Relaxed point defects in ZrSc2Ge3 (Cmcm)

Each is one defect in a periodic cell, named by the atoms that it adds and removes. Nearby atoms may have rearranged, and its site needn't be the most stable one. Unless it was free, the lattice is the bulk crystal's, which may come from another functional.

One Sc vacancy (Ge24Sc15Zr8), relaxed in r2SCAN:
47
Lattice="0 -10.0908 0 -5.9096 5.0454 7.6315 -5.9096 -5.0454 -7.6315" pbc="T T T"
Zr -5.942 -13.755 -6.678
Ge -5.906 -10.998 -6.678
Sc -7.887 -11.474 -4.768
Sc -3.92 -11.484 -4.782
Ge -5.909 -9.205 -4.774
Zr -5.923 -6.436 -4.768
Ge -7.883 -4.115 -4.753
Ge -3.901 -4.143 -4.82
Ge -5.888 -10.962 -2.859
Sc -7.891 -8.717 -2.866
Sc -3.923 -8.709 -2.879
Ge -3.952 -5.955 -2.871
Ge -7.879 -5.989 -2.844
Zr -5.921 -3.663 -2.845
Ge -1.974 -9.161 -0.971
Zr -5.898 -6.424 -0.954
Sc -1.977 -6.429 -0.956
Ge -3.938 -4.113 -0.953
Sc -3.92 -1.378 -0.957
Ge -9.811 -9.188 -0.903
Ge -5.967 -9.217 -0.91
Sc -9.829 -6.439 -0.941
Ge -7.874 -4.105 -0.934
Sc -7.888 -1.34 -0.947
Sc -3.907 -8.709 0.954
Ge -7.852 -6.038 0.954
Ge -3.937 -5.977 0.954
Sc -9.836 -3.654 0.954
Sc -1.978 -3.668 0.954
Zr -5.901 -3.641 0.954
Ge -9.862 -0.91 0.954
Ge -5.896 -0.864 0.954
Ge -1.969 -0.927 0.954
Ge -7.874 -4.105 2.842
Ge -5.967 0.873 2.818
Zr -5.898 -6.424 2.862
Ge -3.938 -4.113 2.861
Sc -3.92 -1.378 2.865
Sc -7.888 -1.34 2.855
Ge -7.879 -5.989 4.751
Ge -3.952 -5.955 4.779
Zr -5.921 -3.663 4.753
Ge -5.888 -0.872 4.766
Sc -7.891 1.374 4.774
Sc -3.923 1.382 4.787
Ge -5.909 0.885 6.682
Zr -5.923 3.655 6.676

One Zr vacancy (Ge24Sc16Zr7), relaxed in r2SCAN:
47
Lattice="0 -10.0908 0 -5.9096 5.0454 7.6315 -5.9096 -5.0454 -7.6315" pbc="T T T"
Ge -5.91 -10.962 -6.678
Sc -7.899 -11.474 -4.784
Sc -3.921 -11.474 -4.784
Ge -5.91 -9.185 -4.788
Zr -5.91 -6.406 -4.782
Ge -7.827 -4.152 -4.832
Ge -3.992 -4.152 -4.832
Ge -5.91 -11.013 -2.898
Sc -7.886 -8.703 -2.876
Sc -3.933 -8.703 -2.876
Ge -7.907 -5.942 -2.879
Ge -3.912 -5.942 -2.879
Zr -5.91 -3.68 -2.887
Ge -5.91 -9.195 -0.982
Zr -5.91 -6.422 -0.977
Ge -7.877 -4.117 -0.958
Ge -3.942 -4.117 -0.958
Ge -9.902 -9.197 -0.892
Ge -1.917 -9.197 -0.892
Sc -9.83 -6.428 -0.94
Sc -1.989 -6.428 -0.94
Sc -7.872 -1.381 -0.95
Sc -3.947 -1.381 -0.95
Sc -7.842 -8.715 0.954
Sc -3.977 -8.715 0.954
Ge -7.868 -5.986 0.954
Ge -3.951 -5.986 0.954
Zr -5.91 -3.664 0.954
Sc -9.824 -3.649 0.954
Sc -1.995 -3.649 0.954
Ge -9.848 -0.905 0.954
Ge -5.91 -0.893 0.954
Ge -1.971 -0.905 0.954
Zr -5.91 -6.422 2.885
Ge -7.877 -4.117 2.865
Ge -3.942 -4.117 2.865
Sc -7.872 -1.381 2.858
Sc -3.947 -1.381 2.858
Ge -5.91 0.896 2.89
Ge -7.907 -5.942 4.787
Ge -3.912 -5.942 4.787
Zr -5.91 -3.68 4.795
Ge -5.91 -0.922 4.806
Sc -7.886 1.388 4.784
Sc -3.933 1.388 4.784
Ge -5.91 0.906 6.696
Zr -5.91 3.684 6.69

One Ge vacancy (Ge23Sc16Zr8, net moment 0.7 μB), relaxed in r2SCAN:
47
Lattice="0 -10.0908 0 -5.9096 5.0454 7.6315 -5.9096 -5.0454 -7.6315" pbc="T T T"
Zr -5.91 -13.821 -6.678
Ge -5.91 -9.27 -4.798
Zr -5.91 -6.446 -4.751
Ge -7.875 -4.116 -4.766
Ge -3.944 -4.116 -4.766
Sc -7.84 -11.467 -4.748
Sc -3.98 -11.467 -4.748
Sc -7.869 -8.707 -2.855
Sc -3.951 -8.707 -2.855
Zr -5.91 -3.653 -2.867
Ge -5.91 -10.971 -2.839
Ge -7.885 -5.97 -2.849
Ge -3.934 -5.97 -2.849
Ge -9.853 -9.162 -0.958
Ge -1.966 -9.162 -0.958
Sc -9.889 -6.422 -0.975
Sc -1.93 -6.422 -0.975
Ge -7.887 -4.116 -0.952
Ge -3.933 -4.116 -0.952
Sc -7.894 -1.38 -0.954
Sc -3.925 -1.38 -0.954
Ge -5.91 -9.181 -0.928
Zr -5.91 -6.414 -0.934
Sc -7.903 -8.707 0.954
Sc -3.917 -8.707 0.954
Ge -7.944 -5.973 0.954
Ge -3.875 -5.973 0.954
Sc -9.886 -3.681 0.954
Zr -5.91 -3.67 0.954
Sc -1.933 -3.681 0.954
Ge -9.86 -0.944 0.954
Ge -5.91 -0.892 0.954
Ge -1.959 -0.944 0.954
Zr -5.91 -6.414 2.842
Ge -5.91 0.91 2.836
Ge -7.887 -4.116 2.86
Ge -3.933 -4.116 2.86
Sc -7.894 -1.38 2.862
Sc -3.925 -1.38 2.862
Ge -5.91 -0.88 4.747
Ge -7.885 -5.97 4.757
Ge -3.934 -5.97 4.757
Zr -5.91 -3.653 4.775
Sc -7.869 1.383 4.763
Sc -3.951 1.383 4.763
Ge -5.91 0.821 6.706
Zr -5.91 3.645 6.659
